Relaxed surfaces of ScGa7P8 (F-43m)

Miller indices refer to the conventional cell with roughly a = 11.0 Å. A slab's termination, or an adsorbate's site, needn't be the most stable one. Unless it was free, the lattice is the bulk crystal's, which may come from another functional.

A (110) slab (21 Ga, 24 P and 3 Sc atoms), relaxed in r2SCAN with the first 16 atoms held:
48
Lattice="7.8085 0 0 0 11.0429 0 0 0 24.743" pbc="T T F"
Ga 1.954 2.761 11.434
Ga 5.854 2.761 11.434
P 0 4.141 11.437
P 3.904 4.083 11.354
Ga 1.95 8.282 11.439
Ga 5.859 8.282 11.439
P 3.904 9.662 11.436
P 0 9.604 11.519
Ga 3.904 0 13.389
P 1.951 1.381 13.389
P 5.857 1.381 13.389
Ga 0 5.524 13.389
Sc 3.904 5.521 13.389
P 1.87 6.96 13.389
P 5.939 6.96 13.389
Ga 0 11.04 13.389
P 0 9.488 7.201
P 3.904 4.35 7.329
P 0 4.289 7.43
P 3.904 9.725 7.436
Ga 1.989 3.201 7.983
Ga 5.819 3.201 7.983
Ga 1.964 8.54 7.962
Ga 5.844 8.54 7.962
Sc 0 10.939 9.303
Ga 3.904 5.482 9.423
Ga 3.904 11.016 9.443
P 2.016 1.413 9.468
P 5.792 1.413 9.468
Ga 0 5.497 9.469
P 1.959 6.84 9.544
P 5.849 6.84 9.544
P 0 4.097 15.33
Ga 1.918 8.304 15.344
Ga 5.89 8.304 15.344
P 3.904 9.63 15.309
P 0 9.679 15.311
Ga 1.928 2.687 15.426
Ga 5.881 2.687 15.426
P 3.904 4.037 15.477
Ga 3.904 0.355 16.849
Ga 0 5.903 16.799
Ga 3.904 5.905 16.851
P 1.956 1.42 17.412
P 5.853 1.42 17.412
P 1.935 7.06 17.383
P 5.873 7.06 17.383
Sc 0 10.924 17.487

A (110) slab (21 Ga, 24 P and 3 Sc atoms), relaxed in r2SCAN:
48
Lattice="7.8085 0 0 0 11.0429 0 0 0 26.6142" pbc="T T F"
P 0 4.211 7.446
P 3.904 4.228 7.351
Ga 1.97 3.143 8.018
Ga 5.839 3.143 8.018
Ga 3.904 5.762 9.242
Sc 0 10.351 9.2
P 1.9 7.104 9.256
P 5.908 7.104 9.256
P 1.853 1.172 9.362
P 5.955 1.172 9.362
Ga 0 5.682 9.365
Ga 3.904 0.21 9.849
P 3.904 4.038 11.109
Ga 1.924 2.732 11.337
Ga 5.884 2.732 11.337
P 0 4.136 11.296
Ga 1.922 8.148 11.332
Ga 5.886 8.148 11.332
P 3.904 9.546 11.416
P 0 9.595 11.497
Ga 0 0.047 13.307
P 1.97 1.367 13.307
P 5.839 1.367 13.307
Sc 3.904 5.315 13.307
Ga 0 5.424 13.307
P 1.895 6.856 13.307
P 5.913 6.856 13.307
Ga 3.904 10.992 13.307
P 0 9.595 15.117
P 3.904 9.546 15.198
Ga 1.924 2.732 15.277
Ga 5.884 2.732 15.277
P 0 4.136 15.318
Ga 1.922 8.148 15.282
Ga 5.886 8.148 15.282
P 3.904 4.038 15.506
Ga 3.904 0.21 16.766
Ga 0 5.682 17.249
P 1.853 1.172 17.252
P 5.955 1.172 17.252
Ga 3.904 5.762 17.373
P 1.9 7.104 17.358
P 5.908 7.104 17.358
Sc 0 10.351 17.415
Ga 1.97 3.143 18.597
Ga 5.839 3.143 18.597
P 0 4.211 19.168
P 3.904 4.228 19.263

A (100) slab (14 Ga, 16 P and 2 Sc atoms), relaxed in r2SCAN:
32
Lattice="7.8085 0 0 0 7.8085 0 0 0 25.9429" pbc="T T F"
P 2.102 0.099 8.546
Ga 5.78 2.068 8.545
Ga 2.029 5.741 8.545
P 5.707 7.71 8.546
P 1.947 3.584 8.867
P 5.861 4.225 8.867
Sc 0 0 10.022
Ga 3.904 0 10.163
Ga 0 3.904 10.295
Ga 3.904 3.904 10.281
P 3.897 1.924 11.601
P 7.796 1.961 11.645
P 0.013 5.848 11.645
P 3.911 5.884 11.601
Ga 1.953 1.938 12.967
Ga 5.842 1.951 12.976
Ga 1.967 5.857 12.976
Ga 5.855 5.871 12.967
P 5.828 0.007 14.342
P 1.944 3.892 14.298
P 5.865 3.917 14.298
P 1.98 7.801 14.342
Ga 0 3.904 15.648
Ga 0 0 15.661
Ga 3.904 0 15.78
Sc 3.904 3.904 15.921
P 7.488 1.957 17.076
P 0.32 5.852 17.076
P 4.003 1.803 17.397
Ga 1.836 1.876 17.398
Ga 5.972 5.933 17.398
P 3.806 6.006 17.397

A (331) slab (35 Ga, 40 P and 5 Sc atoms), relaxed in r2SCAN with the first 32 atoms held:
80
Lattice="7.8085 0 0 3.9043 17.0183 0 0 0 26.6859" pbc="T T F"
P 2.034 3.192 11.304
P 5.774 3.192 11.304
P 3.904 11.643 11.316
P 7.809 11.606 11.41
Ga 3.904 1.794 11.633
Sc 7.809 1.791 11.634
Ga 5.859 10.301 11.636
Ga 9.759 10.301 11.636
P 3.904 6.194 12.517
P 7.809 6.27 12.584
P 5.857 14.78 12.584
P 9.76 14.78 12.584
Ga 1.954 4.926 12.898
Ga 5.854 4.926 12.898
Ga 3.904 13.435 12.9
Ga 7.809 13.433 12.901
P 3.904 0.895 13.85
P 5.939 9.462 13.837
P 9.678 9.462 13.837
P 7.809 0.858 13.944
Sc 3.904 8.061 14.167
Ga 7.809 8.064 14.166
Ga 5.854 16.571 14.169
Ga 9.763 16.571 14.169
P 1.951 4.031 15.117
P 5.857 4.031 15.117
P 3.904 12.539 15.118
P 7.809 12.464 15.05
Ga 3.904 2.687 15.434
Ga 7.809 2.684 15.434
Ga 5.859 11.196 15.432
Ga 9.759 11.196 15.432
P 7.807 10.499 7.292
P 1.96 2.351 7.461
P 5.849 2.351 7.462
P 3.904 10.777 7.47
Ga 7.809 1.401 8.245
Ga 5.846 9.78 8.247
Ga 9.769 9.782 8.246
Ga 3.904 1.411 8.283
P 3.901 5.497 8.542
P 5.767 13.949 8.655
P 9.844 13.948 8.656
P 7.806 5.398 8.792
Sc 7.805 12.517 8.894
Ga 2.009 4.178 9.013
Ga 5.794 4.178 9.014
Ga 3.902 12.587 9.045
P 3.905 16.892 10.017
P 7.809 16.961 10.13
Ga 3.903 7.04 10.248
P 1.967 8.441 10.173
P 5.84 8.44 10.174
Ga 5.858 15.585 10.249
Ga 9.761 15.585 10.248
Ga 7.808 7.126 10.299
P 7.805 7.064 16.389
P 5.806 15.62 16.394
P 9.803 15.62 16.394
P 3.902 6.98 16.526
Ga 1.908 5.706 16.792
Ga 5.896 5.705 16.793
Ga 3.9 14.243 16.766
Sc 7.805 14.159 16.946
Ga 1.92 0.544 17.539
Ga 5.876 0.544 17.539
Ga 3.901 8.983 17.553
P 7.803 1.792 17.749
Ga 7.803 8.929 17.703
P 5.856 10.214 17.704
P 9.754 10.212 17.705
P 3.898 1.769 17.751
Ga 3.897 3.896 18.803
Ga 5.838 12.255 18.832
Ga 9.77 12.254 18.833
P 1.971 5.073 19.088
P 5.823 5.075 19.089
P 3.899 13.503 19.059
P 7.804 13.306 19.391
Sc 7.801 3.664 19.455

A (331) slab (35 Ga, 40 P and 5 Sc atoms), relaxed in r2SCAN with the first 32 atoms held:
80
Lattice="7.8085 0 0 3.9043 17.0183 0 0 0 26.6859" pbc="T T F"
P 2.034 3.192 11.304
P 5.774 3.192 11.304
P 3.904 11.643 11.316
P 7.809 11.606 11.41
Ga 3.904 1.794 11.633
Sc 7.809 1.791 11.634
Ga 5.859 10.301 11.636
Ga 9.759 10.301 11.636
P 3.904 6.194 12.517
P 7.809 6.27 12.584
P 5.857 14.78 12.584
P 9.76 14.78 12.584
Ga 1.954 4.926 12.898
Ga 5.854 4.926 12.898
Ga 3.904 13.435 12.9
Ga 7.809 13.433 12.901
P 3.904 0.895 13.85
P 5.939 9.462 13.837
P 9.678 9.462 13.837
P 7.809 0.858 13.944
Sc 3.904 8.061 14.167
Ga 7.809 8.064 14.166
Ga 5.854 16.571 14.169
Ga 9.763 16.571 14.169
P 1.951 4.031 15.117
P 5.857 4.031 15.117
P 3.904 12.539 15.118
P 7.809 12.464 15.05
Ga 3.904 2.687 15.434
Ga 7.809 2.684 15.434
Ga 5.859 11.196 15.432
Ga 9.759 11.196 15.432
P 7.809 10.497 7.298
P 1.96 2.346 7.455
P 5.849 2.346 7.455
P 3.905 10.771 7.467
Ga 7.809 1.4 8.241
Ga 5.846 9.774 8.248
Ga 9.773 9.775 8.248
Ga 3.905 1.407 8.277
P 3.904 5.493 8.541
P 5.768 13.944 8.661
P 9.851 13.944 8.661
P 7.809 5.381 8.803
Sc 7.809 12.515 8.894
Ga 2.019 4.168 9.011
Ga 5.79 4.168 9.011
Ga 3.905 12.577 9.047
P 3.905 16.893 10.012
P 7.809 16.96 10.128
Ga 3.904 7.035 10.249
P 1.968 8.437 10.174
P 5.841 8.436 10.174
Ga 7.809 7.12 10.305
Ga 5.856 15.585 10.256
Ga 9.761 15.585 10.256
P 7.809 7.056 16.392
P 5.816 15.613 16.391
P 9.8 15.612 16.391
P 3.905 6.972 16.515
Ga 1.917 5.698 16.805
Ga 5.893 5.699 16.805
Ga 3.904 14.244 16.769
Sc 7.807 14.146 16.959
Ga 1.929 0.544 17.519
Ga 5.881 0.543 17.518
Ga 3.906 8.964 17.565
Ga 7.81 8.976 17.609
P 3.905 1.773 17.745
P 7.809 1.788 17.747
P 5.851 10.22 17.704
P 9.769 10.219 17.704
Ga 3.905 3.901 18.808
Ga 5.848 12.262 18.847
Ga 9.772 12.261 18.847
P 1.982 5.082 19.101
P 5.828 5.082 19.101
P 3.906 13.505 19.054
Sc 7.809 3.67 19.448
P 7.81 13.299 19.414

A (311) slab (28 Ga, 32 P and 4 Sc atoms), relaxed in r2SCAN with the first 24 atoms held:
64
Lattice="7.8085 0 0 -3.9043 12.949 0 0 0 26.9881" pbc="T T F"
P -1.87 6.499 11.144
P 1.87 6.499 11.144
P 0 -0.001 11.197
P 3.904 0.05 11.284
Ga 0 5.887 12.443
Sc 3.904 5.886 12.445
Ga -1.95 12.362 12.446
Ga 1.95 12.362 12.446
P 3.904 3.432 12.879
P 0 3.532 12.862
P -1.953 10.006 12.861
P 1.953 10.006 12.861
Ga 1.954 2.941 14.109
Ga 5.854 2.941 14.109
Ga 0 9.417 14.11
Ga 3.904 9.416 14.113
P 2.034 0.613 14.474
P 5.774 0.613 14.474
P 0 7.062 14.526
P 3.904 7.113 14.614
Sc 0 0 15.775
Ga 3.904 0.001 15.772
Ga 1.954 6.476 15.776
Ga 5.854 6.476 15.776
P -2.073 12.389 7.612
P 2.056 12.36 7.648
P -0.009 5.599 7.654
P 3.862 5.732 7.772
Ga 2.645 1.49 8.008
Ga 5.14 1.463 8.004
Ga -0.734 7.712 8.026
Ga 4.605 7.852 8.063
Sc -0.025 11.741 8.939
Ga 5.849 5.224 8.998
Ga 1.898 5.378 9.011
Ga 3.914 11.927 8.99
P 1.934 3.024 9.618
P 0.027 9.29 9.559
P 3.903 9.515 9.563
P 5.859 2.954 9.659
Ga 0.02 2.326 10.793
Ga 3.87 2.362 10.828
Ga 1.982 8.816 10.765
Ga -1.952 8.855 10.797
P 5.849 4.115 16.122
P 0.021 10.596 16.11
P 1.895 4.128 16.306
P 3.858 10.485 16.335
Ga 3.95 3.679 17.424
Ga -1.863 10.114 17.408
Ga -0.142 3.62 17.546
Ga 1.833 9.969 17.497
P 3.915 1.319 17.805
P -1.852 7.787 17.807
P 1.943 7.575 17.962
P -0.005 1.176 18.166
Ga 4.042 6.765 18.564
Ga 2.074 0.215 18.686
Ga 5.737 0.178 18.69
Sc -0.107 6.974 19.381
P -1.006 4.675 19.523
P 4.569 4.723 19.509
P -1.152 11.121 19.523
P 1.11 11.101 19.543
